Relaxed surfaces of Zr6N5 (C2/m)

Miller indices refer to the conventional cell with roughly a = 5.6 Å, b = 9.8 Å, c = 5.6 Å, beta = 109.7°. A slab's termination, or an adsorbate's site, needn't be the most stable one. Unless it was free, the lattice is the bulk crystal's, which may come from another functional.

A (131) slab (20 N and 24 Zr atoms), relaxed in r2SCAN:
44
Lattice="7.2538 0 0 2.9033 8.7283 0 0 0 22.0044" pbc="T T F"
N 2.897 1.461 7.505
N 5.805 2.928 7.497
N 1.458 4.373 7.534
N 7.253 7.259 7.498
N 2.932 8.711 7.498
Zr 6.616 5.05 7.64
Zr 5.101 0.732 7.652
Zr 7.92 2.156 7.681
Zr 3.608 3.498 7.664
Zr 9.334 6.643 7.658
Zr 5.162 8.117 7.677
N 0.733 2.194 9.822
N 3.629 3.649 9.809
Zr 1.479 4.372 9.809
N 6.532 5.081 9.793
N 2.186 6.542 9.814
N 5.057 7.993 9.829
Zr 2.886 1.47 9.908
Zr 5.802 2.951 9.893
Zr 4.334 5.811 9.941
Zr 7.249 7.226 9.89
Zr 2.915 8.717 9.885
Zr 0.731 2.143 12.112
Zr 3.646 3.624 12.097
Zr 6.521 5.105 12.119
Zr 9.441 6.596 12.115
Zr 5.102 8.011 12.063
N 7.255 0.013 12.211
Zr 5.054 0.722 12.195
N 2.904 1.445 12.195
N 5.8 2.9 12.182
N 4.38 5.829 12.176
N 7.25 7.28 12.19
Zr 2.925 1.596 14.341
Zr 5.867 2.938 14.323
Zr 4.274 5.705 14.327
Zr 7.356 7.18 14.347
Zr 7.171 0.043 14.365
Zr 8.686 4.362 14.353
N 5.075 0.721 14.471
N 0.728 2.166 14.507
N 3.636 3.633 14.499
N 6.504 5.111 14.506
N 2.183 6.563 14.506

A (131) slab with H added as an adsorbate (1 H, 20 N and 24 Zr atoms), relaxed in r2SCAN with the first 22 atoms held:
45
Lattice="7.2538 0 0 2.9033 8.7283 0 0 0 22.0044" pbc="T T F"
N 5.805 2.928 6.247
N 7.253 7.259 6.248
N 2.932 8.711 6.248
N 2.897 1.461 6.255
N 1.458 4.373 6.284
Zr 5.101 0.732 6.402
Zr 7.92 2.156 6.431
Zr 3.608 3.498 6.414
Zr 6.616 5.05 6.39
Zr 9.334 6.643 6.408
Zr 5.162 8.117 6.427
N 6.532 5.081 8.543
N 0.733 2.194 8.572
Zr 5.802 2.951 8.643
N 3.629 3.649 8.559
Zr 1.479 4.372 8.559
N 2.186 6.542 8.564
Zr 7.249 7.226 8.64
N 5.057 7.993 8.579
Zr 2.915 8.717 8.635
Zr 2.886 1.47 8.658
Zr 4.334 5.811 8.691
Zr 3.648 3.625 10.847
Zr 5.102 8.012 10.804
Zr 5.051 0.729 10.946
N 2.903 1.446 10.943
Zr 0.73 2.148 10.862
N 5.802 2.9 10.934
Zr 6.516 5.102 10.872
N 4.376 5.833 10.923
Zr 9.437 6.598 10.861
N 7.252 7.282 10.936
N 7.253 0.014 10.961
H 5.081 7.997 13.036
Zr 7.164 0.045 13.113
Zr 2.922 1.608 13.089
Zr 5.866 2.937 13.075
Zr 8.681 4.368 13.114
Zr 4.272 5.704 13.076
Zr 7.363 7.189 13.092
N 5.073 0.725 13.225
N 0.728 2.176 13.26
N 3.632 3.639 13.262
N 6.506 5.113 13.261
N 2.181 6.559 13.261

A (131) slab with OH added as an adsorbate (1 H, 20 N, 1 O and 24 Zr atoms), relaxed in r2SCAN with the first 22 atoms held:
46
Lattice="7.2538 0 0 2.9033 8.7283 0 0 0 22.0044" pbc="T T F"
N 5.805 2.928 6.247
N 7.253 7.259 6.248
N 2.932 8.711 6.248
N 2.897 1.461 6.255
N 1.458 4.373 6.284
Zr 5.101 0.732 6.402
Zr 7.92 2.156 6.431
Zr 3.608 3.498 6.414
Zr 6.616 5.05 6.39
Zr 9.334 6.643 6.408
Zr 5.162 8.117 6.427
N 6.532 5.081 8.543
N 0.733 2.194 8.572
Zr 5.802 2.951 8.643
N 3.629 3.649 8.559
Zr 1.479 4.372 8.559
N 2.186 6.542 8.564
Zr 7.249 7.226 8.64
N 5.057 7.993 8.579
Zr 2.915 8.717 8.635
Zr 2.886 1.47 8.658
Zr 4.334 5.811 8.691
Zr 3.645 3.619 10.843
Zr 5.072 8.025 10.841
N 2.906 1.446 10.949
Zr 0.71 2.123 10.866
N 5.798 2.902 10.922
Zr 6.525 5.111 10.87
N 4.374 5.829 10.921
Zr 9.443 6.62 10.868
N 7.249 7.289 10.925
N 7.251 0.011 10.98
Zr 5.078 0.713 10.951
Zr 2.929 1.606 13.085
Zr 5.866 2.949 13.069
Zr 8.674 4.366 13.096
Zr 4.268 5.692 13.063
Zr 7.352 7.168 13.074
N 5.068 0.727 13.207
N 0.731 2.189 13.218
N 3.629 3.636 13.24
N 9.431 6.551 13.234
N 6.493 5.118 13.26
Zr 7.162 0.062 13.388
O 0.246 0.016 15.36
H 3.125 8.075 16.043

A (131) slab with OH added as an adsorbate (1 H, 20 N, 1 O and 24 Zr atoms), relaxed in r2SCAN with the first 22 atoms held:
46
Lattice="7.2538 0 0 2.9033 8.7283 0 0 0 22.0044" pbc="T T F"
N 5.805 2.928 6.247
N 7.253 7.259 6.248
N 2.932 8.711 6.248
N 2.897 1.461 6.255
N 1.458 4.373 6.284
Zr 5.101 0.732 6.402
Zr 7.92 2.156 6.431
Zr 3.608 3.498 6.414
Zr 6.616 5.05 6.39
Zr 9.334 6.643 6.408
Zr 5.162 8.117 6.427
N 6.532 5.081 8.543
N 0.733 2.194 8.572
Zr 5.802 2.951 8.643
N 3.629 3.649 8.559
Zr 1.479 4.372 8.559
N 2.186 6.542 8.564
Zr 7.249 7.226 8.64
N 5.057 7.993 8.579
Zr 2.915 8.717 8.635
Zr 2.886 1.47 8.658
Zr 4.334 5.811 8.691
Zr 3.642 3.604 10.842
Zr 5.096 8.032 10.841
Zr 0.717 2.143 10.857
N 5.795 2.901 10.931
Zr 6.526 5.115 10.869
N 4.375 5.821 10.918
Zr 9.449 6.603 10.861
N 7.257 7.292 10.932
N 7.251 0.013 10.99
Zr 5.063 0.724 10.966
N 2.905 1.45 10.972
Zr 5.843 2.94 13.068
Zr 8.673 4.383 13.091
Zr 4.273 5.679 13.051
Zr 7.39 7.182 13.076
Zr 7.254 0.061 13.204
N 5.101 0.704 13.232
Zr 2.862 1.54 13.171
N 7.939 2.269 13.168
N 3.611 3.6 13.235
N 6.496 5.117 13.259
N 2.22 6.568 13.273
O 1.73 0.278 14.702
H 1.448 0.838 15.439

A (131) slab (20 N and 24 Zr atoms), relaxed in HSE06+D4 with the first 22 atoms held:
44
Lattice="7.2538 0 0 2.9033 8.7283 0 0 0 22.0044" pbc="T T F"
N 5.805 2.928 6.247
N 7.253 7.259 6.248
N 2.932 8.711 6.248
N 2.897 1.461 6.255
N 1.458 4.373 6.284
Zr 5.101 0.732 6.402
Zr 7.92 2.156 6.431
Zr 3.608 3.498 6.414
Zr 6.616 5.05 6.39
Zr 9.334 6.643 6.408
Zr 5.162 8.117 6.427
N 6.532 5.081 8.543
N 0.733 2.194 8.572
Zr 5.802 2.951 8.643
N 3.629 3.649 8.559
Zr 1.479 4.372 8.559
N 2.186 6.542 8.564
Zr 7.249 7.226 8.64
N 5.057 7.993 8.579
Zr 2.915 8.717 8.635
Zr 2.886 1.47 8.658
Zr 4.334 5.811 8.691
Zr 0.728 2.121 10.829
Zr 3.653 3.619 10.81
Zr 6.508 5.112 10.829
Zr 9.442 6.618 10.823
Zr 5.104 8.012 10.784
N 7.247 0.011 10.923
Zr 5.051 0.726 10.905
N 2.912 1.445 10.905
N 5.802 2.9 10.895
N 4.372 5.828 10.894
N 7.25 7.285 10.898
Zr 2.928 1.61 13.029
Zr 5.873 2.943 13.011
Zr 8.682 4.359 13.005
Zr 4.258 5.695 13.019
Zr 7.361 7.167 13.033
Zr 7.158 0.056 13.055
N 5.074 0.722 13.16
N 0.728 2.166 13.195
N 3.632 3.635 13.182
N 6.505 5.111 13.188
N 9.433 6.561 13.183

A (131) slab with H added as an adsorbate (1 H, 20 N and 24 Zr atoms), relaxed in HSE06+D4 with the first 22 atoms held:
45
Lattice="7.2538 0 0 2.9033 8.7283 0 0 0 22.0044" pbc="T T F"
N 5.805 2.928 6.247
N 7.253 7.259 6.248
N 2.932 8.711 6.248
N 2.897 1.461 6.255
N 1.458 4.373 6.284
Zr 5.101 0.732 6.402
Zr 7.92 2.156 6.431
Zr 3.608 3.498 6.414
Zr 6.616 5.05 6.39
Zr 9.334 6.643 6.408
Zr 5.162 8.117 6.427
N 6.532 5.081 8.543
N 0.733 2.194 8.572
Zr 5.802 2.951 8.643
N 3.629 3.649 8.559
Zr 1.479 4.372 8.559
N 2.186 6.542 8.564
Zr 7.249 7.226 8.64
N 5.057 7.993 8.579
Zr 2.915 8.717 8.635
Zr 2.886 1.47 8.658
Zr 4.334 5.811 8.691
Zr 0.725 2.126 10.826
Zr 3.658 3.62 10.808
Zr 6.506 5.11 10.831
Zr 9.441 6.614 10.818
Zr 5.104 8.012 10.772
N 7.248 0.012 10.918
Zr 5.048 0.729 10.902
N 2.908 1.447 10.901
N 5.803 2.896 10.896
N 4.37 5.836 10.889
N 7.252 7.284 10.896
Zr 7.153 0.05 13.049
Zr 2.923 1.619 13.022
Zr 5.869 2.937 13.012
Zr 8.679 4.369 13.019
Zr 4.262 5.696 13.015
Zr 7.363 7.182 13.028
H 5.078 7.998 12.992
N 5.074 0.725 13.161
N 0.725 2.177 13.192
N 3.624 3.64 13.195
N 6.506 5.11 13.194
N 9.425 6.554 13.182

A (131) slab with OH added as an adsorbate (1 H, 20 N, 1 O and 24 Zr atoms), relaxed in HSE06+D4 with the first 22 atoms held:
46
Lattice="7.2538 0 0 2.9033 8.7283 0 0 0 22.0044" pbc="T T F"
N 5.805 2.928 6.247
N 7.253 7.259 6.248
N 2.932 8.711 6.248
N 2.897 1.461 6.255
N 1.458 4.373 6.284
Zr 5.101 0.732 6.402
Zr 7.92 2.156 6.431
Zr 3.608 3.498 6.414
Zr 6.616 5.05 6.39
Zr 9.334 6.643 6.408
Zr 5.162 8.117 6.427
N 6.532 5.081 8.543
N 0.733 2.194 8.572
Zr 5.802 2.951 8.643
N 3.629 3.649 8.559
Zr 1.479 4.372 8.559
N 2.186 6.542 8.564
Zr 7.249 7.226 8.64
N 5.057 7.993 8.579
Zr 2.915 8.717 8.635
Zr 2.886 1.47 8.658
Zr 4.334 5.811 8.691
Zr 0.713 2.124 10.822
Zr 3.651 3.593 10.801
Zr 6.52 5.121 10.828
Zr 9.452 6.624 10.82
Zr 5.101 8.034 10.811
N 7.248 0.011 10.948
Zr 5.063 0.723 10.922
N 2.915 1.445 10.926
N 5.793 2.899 10.891
N 4.373 5.82 10.889
N 7.256 7.297 10.89
Zr 5.849 2.944 13.004
Zr 8.669 4.379 12.974
Zr 4.261 5.673 12.993
Zr 7.397 7.172 13.011
Zr 7.246 0.073 13.135
Zr 2.861 1.55 13.101
N 7.932 2.27 13.109
N 5.1 0.709 13.171
N 3.608 3.602 13.158
N 6.497 5.116 13.184
N 2.214 6.563 13.201
O 1.727 0.292 14.618
H 1.452 0.846 15.357
